Relaxed structures: Pnma BaBr2(100) on Ia-3 In2O3(110)

3 cells of BaBr2(100) on 2 of In2O3(110), with [001] along [001]; the film is strained by +2.3% and −3.1% in the plane and +0.8% along its normal. The learned potential PET-MAD placed the film on the substrate, for up to three pairs of terminations. DFT then relaxed up to 6 Å on each side of the interface, with the rest of the substrate held and the rest of the film rigid, and the same atoms of each slab alone.

The interface (30 Ba, 60 Br, 96 In and 144 O atoms), relaxed in r2SCAN+rVV10:
330
Lattice="5.8603 8.2877 0 -11.7205 8.2877 0 0 0 56" pbc="T T F"
O 0.902 1.306 6.609
O -8.47 7.02 6.601
O 0.32 7.02 6.601
O -2.028 9.594 6.609
O -6.302 9.345 6.71
O 2.488 9.345 6.71
In -3.992 3.086 6.826
O -5.127 4.838 6.78
In -6.922 11.373 6.826
O -8.057 13.126 6.78
In -1.245 1.299 6.91
O -1.945 3.384 6.856
In -7.1 5.518 6.875
In 1.691 5.518 6.875
O -3.79 7.516 6.899
O 5 7.516 6.899
In -4.175 9.586 6.91
O -4.875 11.672 6.856
In -10.474 7.495 7.047
In -1.684 7.495 7.047
O 0.865 4.147 8.19
In -7.508 8.443 8.226
In 1.282 8.443 8.226
O -2.065 12.435 8.19
O -8.117 10.607 8.346
O 0.674 10.607 8.346
In 1.469 2.082 8.524
O -2.239 5.867 8.478
In -4.367 6.233 8.466
In -1.461 10.369 8.524
O -5.169 14.155 8.478
In -7.297 14.521 8.466
O -6.5 6.598 8.621
O 2.29 6.598 8.621
In -1.246 4.022 8.774
In -4.176 12.309 8.774
O -0.659 1.901 8.907
O -9.587 8.3 8.877
O -0.797 8.3 8.877
O -3.589 10.189 8.907
In -7.112 5.042 10.111
In 1.678 5.042 10.111
O -4.901 4.952 10.185
O -3.775 7.529 10.17
O 5.016 7.529 10.17
O -6.718 9.045 10.166
O 2.072 9.045 10.166
O -7.832 13.239 10.185
In -1.663 6.976 10.336
In -4.593 15.264 10.336
O -2.512 3.258 10.438
In -7.524 11.123 10.373
In 1.266 11.123 10.373
O -5.442 11.546 10.438
O 1.969 2.919 10.5
O -0.416 5.165 10.487
O -0.962 11.207 10.5
O -3.346 13.452 10.487
In -4.609 9.459 10.597
In 4.182 9.459 10.597
O -9.481 8.175 11.8
O -0.69 8.175 11.8
O -6.818 6.181 11.864
O 1.973 6.181 11.864
In -4.592 6.355 11.883
In 4.199 6.355 11.883
O -0.429 2.224 12.059
In -1.465 4.144 12.123
In -7.325 8.288 12.123
In 1.465 8.288 12.123
O -3.359 10.512 12.059
In -4.395 12.431 12.123
O -2.501 6.064 12.187
O -5.431 14.351 12.187
O -5.17 8.401 12.447
O 3.62 8.401 12.447
In -10.059 10.221 12.364
In -1.269 10.221 12.364
O -7.833 10.394 12.383
O 0.957 10.394 12.383
In -10.059 7.113 13.677
In -1.269 7.113 13.677
O -2.501 3.129 13.754
O -0.429 5.049 13.818
O -4.903 5.387 13.758
O -5.431 11.416 13.754
O -3.36 13.336 13.818
O -7.833 13.675 13.758
In -1.269 1.314 13.918
In -7.129 5.458 13.918
In 1.662 5.458 13.918
In -4.199 9.601 13.918
O 1.973 3.35 14.017
O -0.957 11.638 14.017
O -7.937 7.533 14.077
O 0.853 7.533 14.077
O -10.867 9.045 14.081
O -2.077 9.045 14.081
In -4.592 3.247 14.158
In -7.522 11.534 14.158
O -5.007 8.286 15.389
O 3.783 8.286 15.389
In -1.662 4.283 15.471
O -2.24 6.439 15.452
In -4.592 12.57 15.471
O -5.17 14.727 15.452
O -8.1 10.023 15.648
O 0.69 10.023 15.648
In 1.465 2.072 15.712
In -4.395 6.216 15.712
In 4.395 6.216 15.712
In -1.465 10.36 15.712
O -0.69 2.408 15.776
O -3.62 10.696 15.776
O -3.783 4.146 16.035
O -6.551 5.992 15.972
O 2.24 5.992 15.972
In -7.129 8.149 15.953
In 1.662 8.149 15.953
O -6.714 12.434 16.035
In -1.269 0.897 17.266
O 2.077 3.387 17.343
O -0.853 4.899 17.346
In -4.199 9.185 17.266
O -0.853 11.675 17.343
O -3.783 13.186 17.346
O -10.763 9.082 17.407
O -1.973 9.082 17.407
In -1.662 6.974 17.506
In -7.522 11.118 17.506
In 1.269 11.118 17.506
In -4.592 15.261 17.506
O -8.361 7.383 17.606
O 0.429 7.383 17.606
In -7.522 5.319 17.747
In 1.269 5.319 17.747
O -3.887 7.044 17.666
O 4.903 7.044 17.666
O -6.29 9.303 17.67
O 2.501 9.303 17.67
O -0.957 2.037 19.041
O -3.62 4.031 18.977
O -3.887 10.325 19.041
O -6.551 12.319 18.977
In 1.269 2.211 19.06
In -1.662 10.498 19.06
O -6.29 6.368 19.237
O 2.501 6.368 19.237
In -1.465 4.144 19.301
In -7.325 8.288 19.301
In 1.465 8.288 19.301
In -4.395 12.431 19.301
O -8.361 10.208 19.364
O 0.429 10.208 19.364
In -4.199 6.077 19.541
In -7.129 14.364 19.541
O 0.69 4.257 19.624
O -1.973 6.25 19.56
O -2.24 12.545 19.624
O -4.903 14.538 19.56
In -4.199 2.969 20.854
O -8.361 7.272 20.931
O 0.429 7.272 20.931
O -10.763 9.531 20.935
O -1.973 9.531 20.935
In -7.129 11.257 20.854
O -6.29 9.192 20.995
O 2.501 9.192 20.995
In -1.269 1.314 21.095
In -7.129 5.458 21.095
In 1.662 5.458 21.095
In -4.199 9.601 21.095
O -3.887 7.494 21.195
O 4.903 7.494 21.195
O -2.077 3.389 21.255
O -5.007 4.901 21.259
In -10.452 7.391 21.336
In -1.662 7.391 21.336
O -5.007 11.677 21.255
O -7.937 13.189 21.259
O 0.86 4.14 22.561
In -7.532 8.437 22.64
In 1.258 8.425 22.616
O 0.677 10.581 22.619
O -2.089 12.444 22.556
O -8.094 10.589 22.651
O -2.235 5.878 22.838
O -5.18 14.141 22.841
In -4.391 6.221 22.864
O -6.54 6.569 22.927
O 2.243 6.553 22.931
In -10.241 10.348 22.872
In -1.472 10.373 22.858
In -7.326 14.496 22.87
In -1.247 4.008 23.105
In -4.205 12.273 23.142
O -0.681 1.862 23.186
O -9.666 8.266 23.179
O -0.864 8.296 23.212
O -3.624 10.151 23.178
In 1.686 5.038 24.436
In -7.105 5.055 24.419
O 2.12 9.047 24.434
O -4.885 4.89 24.504
O -3.803 7.579 24.494
O 5.001 7.567 24.504
O -6.651 9.09 24.476
O -7.839 13.18 24.521
In -1.674 6.989 24.708
In 1.248 11.085 24.695
In -4.615 15.206 24.703
O 1.923 2.89 24.833
O -2.482 3.188 24.791
O -0.404 5.169 24.835
In -7.524 11.102 24.767
O -1.008 11.201 24.805
O -3.324 13.423 24.849
O -5.388 11.486 24.904
In -1.669 1.184 24.971
In -4.557 9.486 25.015
O -9.406 8.156 25.96
O -6.7 6.253 26.104
In -4.619 6.382 26.112
In 4.173 6.405 26.142
O 2.072 6.211 26.162
O -0.703 8.106 26.183
In -7.342 8.241 26.306
In 1.42 8.209 26.287
In -1.523 4.212 26.354
O -2.604 5.976 26.389
O -5.58 14.116 26.374
In -4.293 12.479 26.473
In -10.075 10.044 26.569
In -1.234 10.094 26.565
O -3.337 10.498 26.631
O 0.872 10.258 26.662
O -0.412 2.46 26.798
O 3.561 8.451 26.798
O -7.961 10.298 26.803
O -5.224 8.381 26.891
Br -3.543 4.003 28.363
Br -2.273 12.997 28.446
Br -10.902 8.179 28.532
Ba -4.444 9.468 28.935
Ba -1.865 1.318 28.978
Br -5.759 12.365 29.087
Br -1.212 9.495 29.349
Br 2.248 6.715 29.472
Br -6.199 7.168 30.739
Ba 0.223 12.234 30.74
Ba -3.619 14.87 30.777
Ba -0.576 6.817 30.999
Ba -8.272 12.348 30.984
Br -2.242 4.182 31.512
Br -10.111 9.894 31.456
Br -2.748 11.974 32.34
Br 1.063 9.288 32.404
Br -6.551 14.673 32.431
Br -2.82 7.762 33.045
Br 1.178 5.098 33.086
Br -6.657 10.532 33.071
Br -5.127 4.578 33.834
Br -1.162 1.741 33.932
Br -8.922 7.266 33.858
Ba -1.978 4.761 34.773
Ba -5.885 7.524 34.773
Ba 2.905 7.523 34.785
Ba -9.792 10.286 34.773
Ba -1.002 10.286 34.785
Ba -4.909 13.049 34.785
Br -0.182 7.3 35.664
Br -4.088 10.062 35.664
Br -7.995 12.825 35.664
Br 2.176 10.637 36.615
Br -1.731 13.4 36.615
Br -5.637 16.163 36.615
Br 0.254 3.761 37.09
Br -3.653 6.524 37.09
Br -7.56 9.286 37.09
Br 2.612 7.101 38.047
Br -1.295 9.864 38.047
Br -5.202 12.626 38.047
Ba -1.45 1.351 38.936
Ba -5.357 4.113 38.936
Ba -9.264 6.876 38.936
Ba -0.474 6.877 38.925
Ba -4.38 9.639 38.925
Ba -8.287 12.402 38.925
Br -2.272 4.339 39.814
Br -6.179 7.101 39.814
Br -10.086 9.864 39.814
Br 1.231 9.286 40.77
Br -2.676 12.049 40.77
Br -6.582 14.811 40.77
Br 1.2 5.114 41.246
Br -2.707 7.877 41.246
Br -6.614 10.639 41.246
Br -1.158 1.774 42.196
Br -5.065 4.537 42.196
Br -8.972 7.299 42.196
Ba -1.978 4.761 43.076
Ba -5.885 7.524 43.076
Ba 2.905 7.523 43.088
Ba -9.792 10.286 43.076
Ba -1.002 10.286 43.088
Ba -4.909 13.049 43.088
Br -0.189 7.29 44.046
Br -4.096 10.053 44.046
Br -8.003 12.816 44.046
Br 2.184 10.646 44.817
Br -1.723 13.409 44.817
Br -5.629 16.172 44.817
Br 0.215 3.721 45.421
Br -3.692 6.483 45.421
Br -7.598 9.246 45.421
Br 2.656 7.169 46.466
Br -1.251 9.931 46.466
Br -5.158 12.694 46.466
Ba -1.405 1.428 47.044
Ba -5.312 4.191 47.044
Ba -9.219 6.953 47.044
Ba -0.627 6.664 47.403
Ba -4.534 9.427 47.403
Ba -8.441 12.189 47.403
Br -2.532 3.977 48.49
Br -6.439 6.739 48.49
Br -10.346 9.502 48.49
Br 1.324 5.282 49.386
Br -2.583 8.044 49.386
Br -6.49 10.807 49.386

The strained slab of Pnma BaBr2(100) alone (30 Ba and 60 Br atoms), relaxed in r2SCAN+rVV10:
90
Lattice="5.8603 8.2877 0 -11.7205 8.2877 0 0 0 34.56" pbc="T T F"
Br 2.204 10.721 6.874
Br -1.705 13.481 6.876
Br -5.607 16.248 6.876
Br 2.316 6.729 7.779
Br -1.593 9.488 7.776
Br -5.499 12.253 7.779
Ba 4.196 9.395 8.836
Ba 0.288 12.155 8.837
Ba -3.619 14.918 8.838
Ba -0.466 6.938 9.183
Ba -4.373 9.7 9.182
Ba -8.28 12.464 9.183
Br -2.27 4.392 9.713
Br -6.177 7.153 9.715
Br -10.082 9.917 9.717
Br 1.163 9.243 10.807
Br -2.743 12.005 10.807
Br -6.649 14.769 10.807
Br 1.154 5.086 11.411
Br -2.753 7.848 11.411
Br -6.659 10.611 11.412
Br -1.202 1.755 12.168
Br -5.108 4.517 12.168
Br -9.015 7.279 12.169
Ba -2.016 4.745 13.12
Ba -5.923 7.508 13.12
Ba 2.867 7.508 13.131
Ba -9.83 10.271 13.12
Ba -1.04 10.271 13.131
Ba -4.947 13.033 13.131
Br -0.22 7.284 14.011
Br -4.127 10.047 14.011
Br -8.034 12.809 14.011
Br 2.138 10.622 14.962
Br -1.769 13.384 14.962
Br -5.676 16.147 14.962
Br 0.215 3.746 15.437
Br -3.691 6.508 15.437
Br -7.598 9.271 15.437
Br 2.573 7.085 16.394
Br -1.334 9.848 16.394
Br -5.241 12.61 16.394
Ba -1.488 1.335 17.283
Ba -5.395 4.098 17.283
Ba -9.302 6.86 17.283
Ba -0.512 6.861 17.272
Ba -4.419 9.624 17.272
Ba -8.326 12.386 17.272
Br -2.311 4.323 18.161
Br -6.218 7.086 18.161
Br -10.124 9.848 18.161
Br 1.193 9.27 19.117
Br -2.714 12.033 19.117
Br -6.621 14.795 19.117
Br 1.161 5.099 19.593
Br -2.745 7.861 19.593
Br -6.652 10.624 19.593
Br -1.196 1.758 20.543
Br -5.103 4.521 20.543
Br -9.01 7.283 20.543
Ba -2.016 4.745 21.423
Ba -5.923 7.508 21.423
Ba 2.867 7.508 21.434
Ba -9.83 10.271 21.423
Ba -1.04 10.271 21.434
Ba -4.947 13.033 21.434
Br -0.228 7.275 22.393
Br -4.135 10.037 22.393
Br -8.041 12.8 22.393
Br 2.146 10.631 23.163
Br -1.761 13.393 23.163
Br -5.668 16.156 23.163
Br 0.177 3.705 23.768
Br -3.73 6.468 23.768
Br -7.637 9.23 23.768
Br 2.617 7.153 24.812
Br -1.289 9.916 24.812
Br -5.196 12.678 24.812
Ba -1.443 1.413 25.391
Ba -5.35 4.175 25.391
Ba -9.257 6.938 25.391
Ba -0.665 6.648 25.749
Ba -4.572 9.411 25.749
Ba -8.479 12.174 25.749
Br -2.57 3.961 26.836
Br -6.477 6.723 26.836
Br -10.384 9.486 26.836
Br 1.286 5.266 27.733
Br -2.621 8.029 27.733
Br -6.528 10.791 27.733
